Relaxed structures from a DFT study of F on O's site in amorphous InGaZnO4 of low density (5.53 g/cm³)

They can include metastable forms and reference structures, such as a clean host or a free molecule. Learned potentials proposed many of the starting structures, and made any amorphous part.

A periodic cell (FGa24In24O95Zn24, charge +1), relaxed in r2SCAN:
168
Lattice="13.2654 0 0 0 13.2654 0 0 0 13.2654" pbc="T T T"
In 7.633 1.772 0.095
O 2.946 5.642 0.099
O 11.396 3.03 0.213
Ga 2.832 1.72 0.306
Zn 10.418 9.528 0.63
Zn 13.142 2.223 0.751
O 6.742 8.673 0.831
O 5.567 4.21 0.892
O 8.739 10.747 1.003
O 6.313 0.438 1.117
O 3.662 8.614 1.065
Zn 10.03 5.953 1.236
O 1.95 0.4 1.323
O 8.034 5.698 1.274
O 4.186 11.952 1.275
In 10.055 12.427 1.294
In 5.129 9.997 1.421
Ga 2.326 11.828 1.388
Zn 3.761 4.667 1.6
O 3.209 2.835 1.706
Ga 7.608 7.403 1.787
O 9.452 7.817 1.751
O 12.145 12.539 1.75
O 8.179 2.77 1.873
Zn 10.25 3.044 1.86
Ga 7.107 4.261 1.874
O 11.267 9.828 2.321
O 10.8 4.756 2.546
O 10.235 1.265 2.599
Ga 5.419 13.011 2.556
O 0.17 2.147 2.68
Zn 3.363 7.778 2.724
Zn 8.071 10.744 2.83
O 1.438 11.02 2.756
O 4.031 5.965 3
Zn 12.714 10.911 2.981
O 6.15 11.171 3.017
In 2.31 1.593 3.098
Ga 10.25 8.62 3.216
O 9.181 12.264 3.314
In 12.083 0.7 3.368
O 6.678 7.318 3.404
O 3.926 0.313 3.615
O 3.893 9.83 3.565
O 6.684 4.488 3.716
In 8.468 0.972 3.803
O 6.455 0.514 4.047
Ga 5.543 5.975 4.005
Ga 11.11 5.562 4.123
O 11.331 7.399 4.065
O 2.119 7.98 4.149
O 8.822 9.416 4.059
Ga 1.971 9.884 4.169
Zn 0.026 3.181 4.503
O 12.174 12.281 4.532
O 0.032 9.752 4.592
Ga 5.193 10.603 4.574
O 1.909 2.795 4.676
Zn 7.372 8.465 4.761
Ga 8.083 4.314 4.912
O 9.399 5.658 4.899
Zn 10.216 11.807 4.934
O 8.983 2.728 4.957
O 12.508 4.856 5.125
Ga 4.952 0.426 5.178
O 11.943 1.913 5.152
O 4.909 6.237 5.703
In 2.925 6.957 5.715
In 12.097 8.46 5.691
O 5.957 9.35 5.685
O 9.404 0.198 5.831
O 2.037 10.93 5.756
O 4.878 11.937 5.836
Ga 10.361 1.842 5.98
O 10.889 10.355 5.981
In 13.176 11.31 6.085
O 4.5 1.825 6.246
In 2.955 3.294 6.361
O 2.056 5.186 6.42
O 0.291 7.26 6.546
O 7.504 4.886 6.572
Ga 0.217 5.456 6.589
Ga 9.309 6.311 6.639
F 7.806 7.512 6.577
O 10.515 7.668 7.014
O 2.984 8.435 7.215
In 3.521 10.811 7.16
O 7.178 1.932 7.434
Zn 5.835 5.59 7.355
O 1.474 2.372 7.499
Zn 8.503 0.443 7.587
O 12.905 9.793 7.629
O 9.965 4.994 7.704
In 6.313 8.899 7.685
In 10.05 9.577 7.683
O 9.994 2.052 7.79
Ga 5.457 2.383 7.776
O 4.551 4.061 7.799
Zn 1.057 8.541 7.767
O 12.976 12.426 7.92
In 8.445 3.536 7.986
O 8.059 9.943 7.97
O 13.015 4.829 8.28
O 2.739 12.332 8.303
In 1.175 0.524 8.396
O 5.583 7.139 8.62
O 4.751 9.934 8.647
Ga 0.716 3.387 8.889
Ga 12.611 10.963 9.062
O 4.86 1.521 9.24
In 3.504 7.884 9.225
O 7.923 12.873 9.211
In 11.126 5.439 9.325
O 10.801 10.593 9.325
O 7.219 4.242 9.403
O 13.039 1.9 9.53
Zn 11.066 2.087 9.462
Zn 3.796 4.627 9.511
O 1.483 8.572 9.621
Zn 7.952 10.896 9.582
Zn 6.264 0.41 9.8
O 2.199 3.414 9.973
Ga 3.177 12.375 10.091
O 2.739 6.142 10.191
O 11.738 7.233 10.249
O 2.099 0.567 10.368
O 10.951 3.756 10.494
O 9.248 6.146 10.483
O 10.232 0.831 10.642
Zn 3.671 2.041 10.643
Zn 6.242 7.415 10.578
O 6.967 9.267 10.616
O 4.98 12.336 10.565
In 0.538 7.059 10.716
In 5.045 10.208 10.835
O 13.242 10.993 10.787
Ga 7.971 4.895 10.915
O 2.969 10.717 10.859
O 4.431 8.201 11.138
Zn 10.515 10.532 11.2
Ga 8.747 13.201 11.167
Zn 0.651 1.518 11.266
O 4.312 3.898 11.343
O 8.672 11.352 11.31
O 0.221 5.166 11.468
Ga 1.407 10.05 11.52
Ga 10.343 7.189 11.557
O 7.043 0.608 11.651
O 6.558 5.929 11.654
In 2.15 4.494 11.845
O 9.76 8.838 12.133
O 7.486 3.554 12.211
Zn 11.77 4.479 12.183
O 1.3 8.345 12.243
Zn 10.866 1.555 12.311
Ga 5.766 4.388 12.342
O 4.019 1.134 12.365
O 12.707 0.819 12.57
In 7.764 9.841 12.601
O 1.434 2.658 12.733
In 3.192 7.537 12.674
In 5.363 12.85 12.7
O 5.823 10.794 12.758
O 10.948 6.102 12.875
O 11.097 11.179 12.891
In 12.896 12.104 13.019
O 9.323 0.514 13.107
O 1.444 11.18 13.129

A periodic cell (FGa24In24O95Zn24, charge +1), relaxed in HSE06:
168
Lattice="13.2654 0 0 0 13.2654 0 0 0 13.2654" pbc="T T T"
In 7.63 1.767 0.091
O 2.949 5.657 0.076
O 11.402 3.031 0.225
Ga 2.826 1.723 0.303
Zn 10.423 9.534 0.628
Zn 13.147 2.234 0.752
O 6.755 8.71 0.842
O 5.564 4.229 0.887
O 8.748 10.76 0.999
O 6.294 0.45 1.104
O 3.684 8.606 1.055
O 8.023 5.728 1.248
Zn 10.025 5.969 1.242
O 1.961 0.407 1.338
O 4.181 11.946 1.278
In 10.046 12.43 1.298
In 5.125 10.006 1.412
Ga 2.326 11.839 1.399
Zn 3.757 4.678 1.584
O 3.197 2.843 1.696
O 8.185 2.801 1.823
Ga 7.115 4.282 1.846
Ga 7.608 7.424 1.782
O 9.449 7.827 1.759
O 12.118 12.545 1.761
Zn 10.24 3.047 1.864
O 11.287 9.809 2.319
Ga 5.425 13.015 2.549
O 10.221 1.273 2.634
O 10.784 4.769 2.555
O 0.167 2.122 2.688
Zn 3.362 7.771 2.716
Zn 8.075 10.748 2.828
O 1.446 11.011 2.757
O 4.036 5.964 2.993
Zn 12.72 10.903 2.992
O 6.148 11.178 3.007
In 2.321 1.608 3.091
Ga 10.254 8.624 3.216
O 9.195 12.259 3.32
In 12.069 0.698 3.378
O 6.679 7.321 3.394
O 3.944 0.339 3.602
O 3.901 9.832 3.563
O 6.71 4.506 3.694
In 8.482 0.943 3.849
O 6.469 0.513 4.04
Ga 5.55 5.972 3.986
O 8.821 9.412 4.048
Ga 11.117 5.566 4.126
O 11.313 7.405 4.091
O 2.14 7.982 4.159
Ga 1.987 9.881 4.17
Zn 0.026 3.166 4.499
O 12.197 12.283 4.542
O 0.046 9.753 4.606
Ga 5.199 10.607 4.564
O 1.911 2.772 4.68
Zn 7.377 8.457 4.759
Ga 8.083 4.309 4.914
O 9.419 5.629 4.933
Zn 10.24 11.811 4.946
O 8.972 2.717 4.967
O 12.515 4.85 5.112
Ga 4.961 0.437 5.163
O 11.935 1.906 5.157
O 4.907 6.24 5.678
In 2.932 6.947 5.713
In 12.105 8.471 5.697
O 5.979 9.371 5.681
O 9.412 0.198 5.843
O 2.06 10.915 5.763
O 4.878 11.947 5.815
Ga 10.358 1.85 5.987
O 10.89 10.345 5.989
In 13.206 11.309 6.082
O 4.504 1.829 6.235
In 2.949 3.282 6.357
O 2.055 5.176 6.391
O 0.271 7.247 6.54
O 7.468 4.844 6.56
Ga 0.221 5.449 6.578
Ga 9.346 6.333 6.643
F 7.82 7.486 6.564
O 10.527 7.693 7.019
O 2.994 8.39 7.227
In 3.539 10.848 7.159
Zn 5.819 5.593 7.329
O 7.17 1.928 7.441
O 1.489 2.358 7.503
Zn 8.495 0.458 7.599
O 12.941 9.801 7.611
O 9.928 5.025 7.744
In 6.294 8.906 7.673
In 10.038 9.587 7.679
O 9.984 2.077 7.788
Ga 5.451 2.38 7.771
O 4.542 4.053 7.79
Zn 1.064 8.517 7.756
O 13.003 12.415 7.911
In 8.427 3.544 7.97
O 8.055 9.904 7.992
O 13.005 4.804 8.257
O 2.748 12.347 8.3
In 1.176 0.52 8.396
O 5.584 7.155 8.606
O 4.755 9.96 8.627
Ga 0.709 3.373 8.875
Ga 12.623 10.949 9.047
O 4.862 1.525 9.238
In 3.488 7.851 9.225
O 7.916 12.863 9.216
In 11.126 5.425 9.339
O 10.819 10.571 9.313
O 7.229 4.205 9.413
O 13.042 1.883 9.512
Zn 11.066 2.086 9.465
Zn 3.795 4.6 9.515
O 1.475 8.515 9.61
Zn 7.93 10.891 9.586
Zn 6.258 0.41 9.812
O 2.174 3.412 9.977
Ga 3.175 12.376 10.088
O 2.768 6.121 10.196
O 11.726 7.21 10.261
O 2.091 0.557 10.36
O 11.022 3.755 10.503
O 9.251 6.108 10.52
Zn 3.663 2.028 10.644
Zn 6.223 7.425 10.572
O 6.945 9.284 10.638
O 4.971 12.33 10.569
O 10.207 0.856 10.653
In 0.513 7.083 10.748
In 5.026 10.209 10.832
O 13.242 10.977 10.772
Ga 7.948 4.883 10.918
O 2.957 10.723 10.857
O 4.407 8.211 11.124
Zn 10.522 10.518 11.195
Ga 8.743 13.195 11.165
Zn 0.65 1.521 11.259
O 8.685 11.35 11.306
O 4.295 3.872 11.353
O 0.241 5.21 11.515
Ga 1.401 10.081 11.548
O 6.526 5.916 11.626
Ga 10.33 7.181 11.567
O 7.046 0.594 11.661
In 2.152 4.504 11.834
O 9.752 8.834 12.131
O 7.459 3.544 12.212
Zn 11.784 4.498 12.207
O 1.308 8.37 12.244
Zn 10.866 1.552 12.326
Ga 5.748 4.382 12.338
O 3.997 1.107 12.367
O 12.711 0.816 12.569
In 7.761 9.866 12.603
O 1.437 2.663 12.727
In 3.186 7.548 12.669
In 5.357 12.85 12.699
O 5.811 10.803 12.752
O 10.96 6.122 12.891
O 11.107 11.177 12.887
In 12.88 12.118 13.048
O 9.32 0.514 13.121
O 1.424 11.208 13.14

A periodic cell (FGa24In24O95Zn24, charge -1), relaxed in r2SCAN:
168
Lattice="13.2654 0 0 0 13.2654 0 0 0 13.2654" pbc="T T T"
In 7.647 1.746 0.11
O 11.387 3.001 0.229
O 2.818 5.616 0.191
Ga 2.861 1.726 0.288
Zn 10.424 9.516 0.622
Zn 13.159 2.213 0.743
O 6.744 8.661 0.843
O 5.566 4.241 0.933
O 3.654 8.546 1.027
O 8.748 10.726 0.991
O 6.309 0.423 1.104
Zn 10.028 5.94 1.243
O 4.179 11.943 1.241
O 1.956 0.411 1.298
O 8.046 5.67 1.319
In 10.058 12.409 1.286
In 5.092 9.962 1.393
Ga 2.322 11.838 1.361
Zn 3.736 4.66 1.607
O 3.241 2.809 1.711
O 9.453 7.802 1.747
O 12.148 12.531 1.735
Ga 7.605 7.386 1.792
O 8.165 2.73 1.923
Zn 10.244 3.031 1.874
Ga 7.108 4.236 1.914
O 11.288 9.798 2.308
O 10.815 4.742 2.545
Ga 5.417 12.974 2.536
O 10.243 1.253 2.6
O 0.181 2.145 2.676
Zn 3.325 7.736 2.69
O 1.44 11.032 2.736
Zn 8.055 10.732 2.808
O 4.017 5.944 3.017
Zn 12.72 10.91 2.963
O 6.139 11.15 2.986
In 2.322 1.577 3.093
Ga 10.251 8.611 3.21
O 9.171 12.255 3.297
In 12.094 0.698 3.356
O 6.682 7.304 3.406
O 3.889 9.829 3.522
O 3.919 0.269 3.589
O 6.678 4.481 3.748
In 8.456 0.972 3.786
O 6.449 0.487 4.027
Ga 5.533 5.977 4.009
O 8.825 9.415 4.037
Ga 11.107 5.535 4.13
O 11.311 7.378 4.076
O 2.121 7.986 4.143
Ga 1.987 9.894 4.145
Zn 0.047 3.164 4.531
O 12.177 12.279 4.516
O 0.047 9.758 4.57
Ga 5.199 10.561 4.559
O 1.925 2.774 4.681
Zn 7.379 8.463 4.765
O 9.418 5.597 4.945
Zn 10.213 11.795 4.915
O 8.979 2.712 4.959
Ga 8.056 4.294 4.972
O 11.941 1.908 5.144
O 12.513 4.846 5.13
Ga 4.941 0.368 5.157
O 4.887 6.267 5.696
In 2.902 6.983 5.744
In 12.121 8.471 5.67
O 5.964 9.332 5.684
O 2.052 10.955 5.725
O 9.412 0.179 5.822
O 4.876 11.894 5.822
O 10.902 10.343 5.947
Ga 10.357 1.828 5.978
In 13.204 11.329 6.067
O 4.469 1.743 6.227
In 2.971 3.291 6.373
O 2.045 5.185 6.407
O 0.298 7.266 6.549
F 7.919 7.459 6.482
O 7.417 4.8 6.615
Ga 0.217 5.459 6.597
Ga 9.417 6.332 6.653
O 10.605 7.681 7.047
In 3.517 10.772 7.165
Zn 5.738 5.55 7.322
O 2.919 8.443 7.256
O 7.181 1.88 7.42
O 1.455 2.396 7.491
Zn 8.507 0.407 7.575
O 12.917 9.845 7.622
Ga 5.448 2.323 7.731
O 4.537 3.965 7.746
O 9.949 4.987 7.735
In 6.355 8.824 7.718
In 10.058 9.6 7.667
O 10.007 2.04 7.789
Zn 1.008 8.542 7.818
O 8.08 10.018 7.91
O 12.963 12.476 7.898
In 8.431 3.507 8.005
O 13.015 4.833 8.288
O 2.726 12.322 8.291
In 1.189 0.547 8.379
O 4.724 9.856 8.666
Ga 0.784 3.432 8.911
O 5.056 6.498 8.946
Ga 12.613 11.017 9.053
O 4.864 1.492 9.227
O 7.946 12.869 9.223
In 3.426 7.898 9.297
O 10.819 10.606 9.323
In 11.143 5.406 9.354
Zn 11.085 2.075 9.461
O 7.278 4.062 9.532
O 13.075 1.959 9.558
Zn 4.04 4.842 9.597
Zn 7.941 10.863 9.577
O 1.417 8.621 9.679
Zn 6.286 0.42 9.795
O 2.322 3.568 9.904
Ga 3.198 12.401 10.073
O 2.138 0.62 10.339
O 11.725 7.232 10.258
O 10.858 3.721 10.511
O 9.263 6.129 10.476
Zn 6.166 7.352 10.525
O 10.278 0.782 10.635
Zn 3.711 2.138 10.608
O 2.585 6.302 10.602
O 6.978 9.223 10.621
O 5.001 12.334 10.551
In 0.485 7.067 10.825
In 5.057 10.2 10.826
O 13.258 11.07 10.774
O 2.973 10.751 10.863
Ga 8.029 4.858 10.96
Ga 8.757 13.185 11.133
O 4.43 8.23 11.181
Zn 10.503 10.523 11.189
Zn 0.672 1.494 11.269
O 8.666 11.337 11.306
O 4.364 3.963 11.376
O 0.138 5.088 11.434
Ga 1.401 10.054 11.479
O 7.066 0.611 11.646
Ga 10.33 7.18 11.556
O 6.634 5.936 11.687
In 2.12 4.514 11.842
O 9.768 8.829 12.134
Zn 11.728 4.438 12.191
O 4.051 1.172 12.333
Zn 10.872 1.536 12.306
O 7.536 3.57 12.324
O 1.214 8.405 12.31
Ga 5.819 4.419 12.392
O 12.718 0.816 12.568
In 3.109 7.474 12.624
In 7.755 9.809 12.593
O 1.452 2.652 12.718
In 5.362 12.848 12.676
O 5.83 10.791 12.755
O 10.931 6.085 12.875
O 11.097 11.166 12.88
In 12.895 12.091 12.988
O 9.336 0.501 13.104
O 1.45 11.2 13.106

A periodic cell (FGa24In24O95Zn24, charge -1), relaxed in HSE06:
168
Lattice="13.2654 0 0 0 13.2654 0 0 0 13.2654" pbc="T T T"
In 7.641 1.751 0.103
O 11.393 2.996 0.246
O 2.808 5.635 0.201
Ga 2.857 1.728 0.288
Zn 10.426 9.521 0.625
Zn 13.162 2.213 0.745
O 5.564 4.277 0.92
O 6.762 8.715 0.868
O 3.672 8.535 1.011
O 8.758 10.746 0.979
O 6.294 0.434 1.086
O 4.172 11.937 1.243
O 1.964 0.419 1.311
O 8.031 5.718 1.29
Zn 10.018 5.967 1.254
In 10.05 12.414 1.28
In 5.08 9.969 1.384
Ga 2.32 11.847 1.37
Zn 3.736 4.672 1.598
O 3.233 2.815 1.703
O 12.12 12.541 1.743
Ga 7.605 7.422 1.802
O 9.452 7.821 1.766
O 8.171 2.772 1.868
Zn 10.23 3.038 1.877
Ga 7.116 4.27 1.878
O 11.307 9.784 2.313
O 10.811 4.761 2.542
Ga 5.422 12.972 2.519
O 10.227 1.272 2.646
O 0.178 2.115 2.684
Zn 3.327 7.72 2.675
O 1.451 11.03 2.744
Zn 8.056 10.744 2.796
O 4.034 5.943 3.012
Zn 12.732 10.902 2.972
O 6.137 11.159 2.974
In 2.334 1.589 3.084
Ga 10.251 8.626 3.223
O 9.193 12.253 3.297
In 12.074 0.694 3.367
O 6.682 7.324 3.407
O 3.903 9.833 3.507
O 3.937 0.294 3.562
O 6.717 4.513 3.72
In 8.47 0.938 3.833
O 6.463 0.484 4.011
Ga 5.548 5.984 3.999
O 8.815 9.428 4.019
Ga 11.131 5.54 4.123
O 11.284 7.391 4.119
Ga 2.015 9.887 4.146
O 2.156 7.986 4.156
Zn 0.046 3.149 4.519
O 12.211 12.282 4.529
O 0.071 9.759 4.583
Ga 5.21 10.554 4.553
O 1.925 2.744 4.683
Zn 7.366 8.492 4.778
Zn 10.24 11.791 4.923
O 8.955 2.693 4.971
Ga 8.057 4.292 4.978
O 9.478 5.527 4.992
Ga 4.949 0.366 5.129
O 11.93 1.906 5.147
O 12.54 4.847 5.107
O 4.874 6.247 5.671
In 12.14 8.488 5.686
O 5.965 9.362 5.704
O 2.091 10.924 5.74
O 9.424 0.174 5.83
In 2.916 6.974 5.754
O 4.867 11.903 5.789
O 10.908 10.326 5.948
Ga 10.35 1.835 5.979
In 13.254 11.328 6.062
O 4.462 1.717 6.208
In 2.97 3.275 6.359
O 2.046 5.172 6.378
F 8.024 7.436 6.369
O 0.29 7.256 6.548
O 7.363 4.751 6.6
Ga 0.227 5.455 6.585
Ga 9.5 6.355 6.647
O 10.652 7.708 7.077
In 3.558 10.796 7.173
Zn 5.701 5.571 7.325
O 2.924 8.392 7.279
O 7.174 1.866 7.415
O 1.475 2.38 7.494
Zn 8.498 0.414 7.583
O 12.965 9.859 7.597
Ga 5.44 2.297 7.706
O 4.523 3.919 7.696
In 10.037 9.613 7.657
O 9.998 2.067 7.78
O 9.916 5.022 7.78
Zn 1.019 8.522 7.821
In 6.372 8.746 7.769
O 8.087 10.046 7.896
O 12.998 12.468 7.884
In 8.409 3.518 7.976
O 13.003 4.809 8.262
O 2.734 12.336 8.287
In 1.2 0.543 8.382
O 4.713 9.917 8.658
Ga 0.773 3.419 8.891
O 4.894 6.359 8.974
Ga 12.632 11.004 9.035
O 4.867 1.504 9.225
O 7.941 12.873 9.233
In 3.4 7.853 9.31
O 10.852 10.571 9.31
In 11.142 5.394 9.376
O 13.082 1.942 9.539
Zn 11.081 2.076 9.46
O 7.31 3.992 9.548
Zn 3.996 4.741 9.582
Zn 7.913 10.85 9.58
O 1.404 8.595 9.684
Zn 6.28 0.429 9.808
O 2.287 3.588 9.911
Ga 3.203 12.399 10.066
O 2.141 0.619 10.33
O 11.719 7.205 10.279
Zn 6.148 7.344 10.409
O 10.926 3.715 10.521
O 9.272 6.089 10.521
O 10.261 0.802 10.644
Zn 3.706 2.113 10.621
O 4.996 12.336 10.556
O 2.525 6.341 10.699
O 6.97 9.275 10.655
In 5.038 10.196 10.809
O 0.001 11.076 10.756
In 0.465 7.091 10.877
O 2.965 10.773 10.888
Ga 7.997 4.853 10.957
Ga 8.751 13.185 11.113
O 4.42 8.232 11.153
Zn 10.507 10.513 11.181
Zn 0.671 1.495 11.262
O 8.69 11.345 11.299
O 4.323 3.929 11.401
O 0.134 5.121 11.494
Ga 1.395 10.081 11.493
O 6.585 5.931 11.621
Ga 10.32 7.175 11.57
O 7.072 0.604 11.656
In 2.101 4.533 11.861
O 9.765 8.828 12.135
Zn 11.728 4.455 12.224
O 4.032 1.138 12.343
Zn 10.872 1.532 12.319
O 7.498 3.575 12.326
O 1.207 8.444 12.328
Ga 5.79 4.43 12.376
O 12.722 0.81 12.564
In 3.098 7.483 12.608
In 7.745 9.842 12.591
O 1.455 2.65 12.714
In 5.362 12.842 12.671
O 5.808 10.798 12.751
O 10.937 6.107 12.898
O 11.109 11.163 12.877
In 12.88 12.101 13.009
O 9.335 0.515 13.126
O 1.427 11.225 13.122
